Relaxed surfaces of B3SiLiNa (P-3m1)

Miller indices refer to the conventional cell with roughly a = 4.9 Å, c = 8.2 Å. A slab's termination, or an adsorbate's site, needn't be the most stable one. Unless it was free, the lattice is the bulk crystal's, which may come from another functional.

A (02-21) slab (36 B, 12 Li, 12 Na and 12 Si atoms), relaxed in r2SCAN+rVV10 with the first 28 atoms held:
72
Lattice="4.8183 0 0 -2.4091 16.9932 0 0 0 27.9519" pbc="T T F"
B 0 2.534 11.82
Si 2.409 12.12 11.849
B 0 9.549 12.087
Si 0 16.956 12.058
Li 2.409 9.738 12.452
B 0.858 1.2 12.669
B 3.96 1.2 12.669
Na 0 13.923 12.827
Na 2.409 7.169 13.103
B 0.858 2.899 13.261
B 3.96 2.899 13.261
Li 0 11.354 13.477
B 2.409 11.543 13.842
Si 2.409 4.136 13.871
B 0 1.565 14.11
Si 0 8.972 14.081
Li 2.409 1.754 14.474
B 1.551 10.209 14.691
B 3.267 10.209 14.691
Na 0 5.939 14.849
Na 0 16.177 15.125
B -1.551 11.908 15.283
B 1.551 11.908 15.283
Li 0 3.369 15.5
B 2.409 3.558 15.865
Si 0 13.145 15.894
Si 0 0.988 16.103
B 2.409 10.574 16.132
Li -0.003 1.262 7.508
B 2.407 1.232 7.902
Na 0 8.418 8.23
Si 2.407 15.668 8.478
B -0.91 16.977 8.639
B 0.903 16.974 8.635
Na -0.004 13.172 8.975
B 1.537 1.832 9.207
B 3.275 1.836 9.205
Li 2.412 10.657 9.456
Na 2.406 5.101 9.57
Si -0.002 3.03 9.823
B 0.003 10.552 9.753
B 2.409 0.491 10.009
Si 2.409 8.057 10.034
Li -0.002 0.66 10.474
B -0.87 9.266 10.609
B 0.871 9.267 10.612
B -0.85 10.93 11.238
B 0.852 10.926 11.24
Na 2.408 15.102 11.366
Li 2.409 2.504 11.452
Li 0 10.603 16.5
Na 2.41 14.998 16.586
B 1.557 2.181 16.712
B 3.26 2.177 16.714
B 1.539 3.84 17.34
B 3.279 3.841 17.343
Li 2.411 12.447 17.478
Si 0 5.051 17.918
B 0 12.617 17.943
Si 2.411 10.077 18.129
B 2.406 2.555 18.199
Na 0.003 8.007 18.381
Li -0.003 2.451 18.496
B -0.865 11.271 18.747
B 0.872 11.275 18.745
Na 0.004 16.928 18.977
B -0.903 13.126 19.317
B 0.91 13.124 19.313
Si 2.412 14.433 19.474
Na 2.409 4.69 19.722
B 0.002 11.876 20.05
Li 2.412 11.846 20.444

A (02-21) slab (36 B, 12 Li, 12 Na and 12 Si atoms), relaxed in r2SCAN+rVV10 with the first 28 atoms held:
72
Lattice="4.8183 0 0 -2.4091 16.9932 0 0 0 27.9519" pbc="T T F"
B 0 2.534 11.82
Si 2.409 12.12 11.849
B 0 9.549 12.087
Si 0 16.956 12.058
Li 2.409 9.738 12.452
B 0.858 1.2 12.669
B 3.96 1.2 12.669
Na 0 13.923 12.827
Na 2.409 7.169 13.103
B 0.858 2.899 13.261
B 3.96 2.899 13.261
Li 0 11.354 13.477
B 2.409 11.543 13.842
Si 2.409 4.136 13.871
B 0 1.565 14.11
Si 0 8.972 14.081
Li 2.409 1.754 14.474
B 1.551 10.209 14.691
B 3.267 10.209 14.691
Na 0 5.939 14.849
Na 0 16.177 15.125
B -1.551 11.908 15.283
B 1.551 11.908 15.283
Li 0 3.369 15.5
B 2.409 3.558 15.865
Si 0 13.145 15.894
Si 0 0.988 16.103
B 2.409 10.574 16.132
Li 0 1.201 7.534
B 2.409 1.167 7.952
Na 0 8.398 8.251
Si 2.409 15.611 8.445
B -0.914 16.923 8.665
B 0.915 16.923 8.665
Na -0.001 13.157 8.923
B 1.533 1.816 9.213
B 3.286 1.816 9.213
Li 2.409 10.644 9.457
Na 2.408 5.107 9.601
Si 0 3.026 9.817
B 0 10.555 9.753
B 2.409 0.489 10.007
Si 2.409 8.04 10.075
Li 0 0.64 10.485
B -0.871 9.267 10.612
B 0.871 9.267 10.612
B -0.85 10.932 11.238
B 0.85 10.932 11.239
Na 2.409 15.081 11.33
Li 2.409 2.504 11.458
Li 0 10.604 16.494
Na 2.409 15.019 16.622
B 1.559 2.176 16.713
B 3.259 2.176 16.713
B 1.538 3.84 17.34
B 3.28 3.84 17.34
Li 2.409 12.467 17.467
Si 0 5.067 17.877
B 0 12.618 17.945
Si 2.409 10.081 18.135
B 2.409 2.552 18.199
Na 0.001 8.001 18.351
Li 0 2.464 18.495
B -0.877 11.291 18.739
B 0.876 11.291 18.739
Na 0.001 16.944 19.029
B -0.915 13.178 19.287
B 0.914 13.178 19.287
Si 2.409 14.489 19.507
Na 2.409 4.709 19.701
B 0 11.94 20
Li 2.409 11.906 20.418

A (11-22) slab (30 B, 10 Li, 10 Na and 10 Si atoms), relaxed in r2SCAN+rVV10 with the first 24 atoms held:
60
Lattice="8.3455 0 0 0 9.5423 0 0 0 26.4783" pbc="T T F"
B 4.668 4.812 11.521
Li 1.391 6.46 11.492
B 5.164 6.541 11.539
Na 2.782 1.821 11.569
B 0.495 4.462 12.119
Si 6.955 7.447 12.069
Si 5.564 3.123 12.33
B 3.677 6.108 12.28
Na 1.391 8.748 12.83
B 7.355 4.028 12.86
Li 2.782 4.109 12.907
B 7.85 5.758 12.878
Na 6.955 0.605 13.648
B 0.495 3.595 13.601
Li 5.564 5.244 13.571
B 0.991 5.324 13.618
Si 2.782 6.23 14.148
B 4.668 3.245 14.199
Si 1.391 1.906 14.41
B 7.85 4.891 14.359
B 3.182 2.812 14.94
Na 5.564 7.532 14.909
Li 6.955 2.893 14.987
B 3.677 4.541 14.957
Na 8.169 4.226 7.555
Si 5.75 5.528 8.325
B 0.504 7.14 8.45
B 7.212 6.853 8.607
Li 2.717 6.63 8.789
B 7.801 8.423 8.833
Na 4.403 3.135 9.286
B 1.029 8.438 9.378
B 0.422 5.88 9.458
Li 5.569 8.01 9.701
B 4.682 5.774 10.023
Na 7.96 1.228 10.178
B 8.059 7.284 10.183
Si 1.376 4.259 10.268
Si 2.736 8.813 10.316
B 3.178 5.272 10.747
Li 6.929 5.148 10.796
B 3.639 7.011 10.805
B 4.707 2.342 15.674
B 5.168 4.081 15.731
Li 1.417 4.205 15.682
Si 5.609 0.54 16.163
Si 6.97 5.094 16.21
B 0.286 2.069 16.295
Na 0.386 8.125 16.301
B 3.663 3.578 16.455
Li 2.777 1.343 16.777
B 7.924 3.473 17.02
B 7.316 0.915 17.101
Na 3.942 6.218 17.192
B 0.544 0.93 17.646
Li 5.628 2.723 17.689
B 1.134 2.5 17.871
B 7.842 2.213 18.028
Si 2.596 3.825 18.153
Na 0.177 5.127 18.923
